Relaxed structures: P-6m2 WC(10-10) on Pnma IrGe(001)

7 cells of WC(10-10) on 3 of IrGe(001), with [2-423] along [1-10]; the film is strained by +3.1% and −0.3% in the plane and −0.7% along its normal. The learned potential PET-MAD placed the film on the substrate, for up to three pairs of terminations. DFT then relaxed up to 6 Å on each side of the interface, with the rest of the substrate held and the rest of the film rigid, and the same atoms of each slab alone.

The interface (35 C, 24 Ge, 24 Ir and 35 W atoms), relaxed in r2SCAN+rVV10:
118
Lattice="3.5508 5.5598 0 -7.1016 5.5598 0 0 0 38.4" pbc="T T F"
Ge 0.889 1.665 7.455
Ge -2.661 7.224 7.455
Ge 0.889 7.224 7.455
Ir -4.441 5.581 8.16
Ir -0.89 5.581 8.16
Ir 2.661 5.581 8.16
Ir -0.887 2.823 8.597
Ir -4.438 8.383 8.597
Ir -0.887 8.383 8.597
Ge -2.663 4.479 9.421
Ge 0.888 4.479 9.421
Ge -2.663 10.038 9.421
Ge -0.888 1.095 10.394
Ge -4.439 6.654 10.394
Ge -0.888 6.654 10.394
Ir -2.665 2.783 11.205
Ir 0.886 2.783 11.205
Ir -2.665 8.342 11.205
Ir -6.215 5.566 11.723
Ir -2.664 5.566 11.723
Ir 0.887 5.566 11.723
Ge -4.439 3.842 12.556
Ge -0.888 3.842 12.556
Ge -4.439 9.402 12.556
Ge 0.888 1.718 13.528
Ge -2.663 7.277 13.528
Ge 0.888 7.277 13.528
Ir 2.684 5.54 14.388
Ir -4.468 5.562 14.391
Ir -0.896 5.562 14.405
Ir -0.874 2.746 14.793
Ir -4.437 8.296 14.899
Ir -0.882 8.304 14.86
Ge -2.688 4.5 15.614
Ge 0.886 4.451 15.58
Ge -2.649 9.986 15.619
Ge -0.777 0.958 16.689
Ge -4.549 6.647 16.777
Ge -0.916 6.594 16.772
Ir -2.473 2.684 17.155
Ir 0.701 2.854 17.327
Ir -2.625 8.351 17.33
Ir -2.952 5.545 18.337
Ir 0.99 5.717 18.324
Ge -0.987 4.095 18.499
Ge -4.465 9.299 18.517
Ge -4.286 3.385 18.633
Ir -6.242 5.713 18.562
C 0.19 1.394 20.218
C -5.489 4.7 20.306
C 1.13 5.434 20.321
C -2.914 6.253 20.259
C -0.389 7.886 20.319
C -4.438 8.64 20.325
C -1.356 3.834 20.379
W -1.903 1.857 20.966
W 0.646 3.446 21.027
W -3.394 4.296 21.032
W 3.178 5.057 21.048
W -0.879 5.861 20.997
W -4.936 6.643 21.009
W -2.406 8.23 21.003
C 1.403 2.277 22.675
C -2.646 3.07 22.675
C -0.119 4.661 22.678
C -4.174 5.46 22.685
C 2.411 6.257 22.671
C -1.637 7.049 22.662
C -3.159 9.423 22.691
W -0.625 2.675 23.497
W 1.906 4.262 23.509
W -2.146 5.059 23.503
W -6.204 5.854 23.506
W 0.393 6.65 23.492
W -3.664 7.445 23.504
W -1.132 9.03 23.501
C 0.138 1.485 25.173
C -1.384 3.867 25.173
C -5.442 4.662 25.173
C 1.152 5.456 25.173
C -2.906 6.25 25.173
C -0.37 7.839 25.173
C -4.428 8.633 25.173
W -1.895 1.883 25.997
W 0.642 3.471 25.997
W -3.416 4.266 25.997
W 3.178 5.06 25.997
W -0.88 5.854 25.997
W -4.938 6.648 25.997
W -2.402 8.237 25.997
C 1.403 2.28 27.666
C -2.655 3.074 27.666
C -0.119 4.662 27.666
C -4.177 5.457 27.666
C 2.417 6.251 27.666
C -1.641 7.045 27.666
C -3.162 9.428 27.666
W -0.627 2.678 28.509
W 1.909 4.266 28.509
W -2.149 5.061 28.509
W -6.207 5.855 28.509
W 0.388 6.649 28.509
W -3.67 7.443 28.509
W -1.134 9.032 28.509
C 0.131 1.483 30.216
C -1.391 3.866 30.216
C -5.449 4.66 30.216
C 1.145 5.455 30.216
C -2.913 6.249 30.216
C -0.377 7.837 30.216
C -4.435 8.632 30.216
W -1.898 1.88 30.907
W 0.639 3.469 30.907
W -3.419 4.263 30.907
W 3.175 5.057 30.907
W -0.883 5.851 30.907
W -4.941 6.646 30.907
W -2.405 8.234 30.907

The strained slab of P-6m2 WC(10-10) alone (35 C and 35 W atoms), relaxed in r2SCAN+rVV10:
70
Lattice="3.5508 5.5598 0 -7.1016 5.5598 0 0 0 24" pbc="T T F"
C 0.167 1.502 6.746
C -1.355 3.885 6.746
C -5.413 4.679 6.745
C 1.181 5.473 6.746
C -2.877 6.268 6.746
C -0.34 7.856 6.746
C -4.399 8.65 6.746
W -1.862 1.9 7.324
W 0.674 3.488 7.324
W -3.384 4.282 7.324
W 3.21 5.077 7.324
W -0.848 5.871 7.324
W -4.906 6.665 7.324
W -2.37 8.254 7.324
C 1.435 2.297 9.036
C -2.623 3.091 9.036
C -0.087 4.679 9.036
C -4.145 5.474 9.036
C 2.45 6.268 9.036
C -1.609 7.062 9.036
C -3.13 9.445 9.036
W -0.594 2.694 9.842
W 1.942 4.283 9.842
W -2.116 5.077 9.842
W -6.174 5.871 9.842
W 0.421 6.665 9.842
W -3.637 7.46 9.842
W -1.101 9.048 9.842
C 0.168 1.502 11.516
C -1.354 3.885 11.516
C -5.412 4.679 11.516
C 1.183 5.473 11.516
C -2.875 6.268 11.516
C -0.339 7.856 11.516
C -4.397 8.651 11.516
W -1.864 1.901 12.34
W 0.672 3.489 12.34
W -3.386 4.283 12.34
W 3.209 5.077 12.34
W -0.849 5.872 12.34
W -4.908 6.666 12.34
W -2.371 8.255 12.34
C 1.433 2.297 14.009
C -2.625 3.091 14.009
C -0.088 4.68 14.009
C -4.146 5.474 14.009
C 2.448 6.268 14.009
C -1.61 7.063 14.009
C -3.132 9.445 14.009
W -0.596 2.696 14.852
W 1.94 4.284 14.852
W -2.118 5.078 14.852
W -6.176 5.872 14.852
W 0.418 6.667 14.852
W -3.64 7.461 14.852
W -1.104 9.05 14.852
C 0.161 1.501 16.559
C -1.361 3.884 16.559
C -5.419 4.678 16.559
C 1.176 5.472 16.559
C -2.882 6.266 16.559
C -0.346 7.855 16.559
C -4.404 8.649 16.559
W -1.867 1.898 17.25
W 0.669 3.486 17.25
W -3.389 4.281 17.25
W 3.205 5.075 17.25
W -0.853 5.869 17.25
W -4.911 6.663 17.25
W -2.374 8.252 17.25
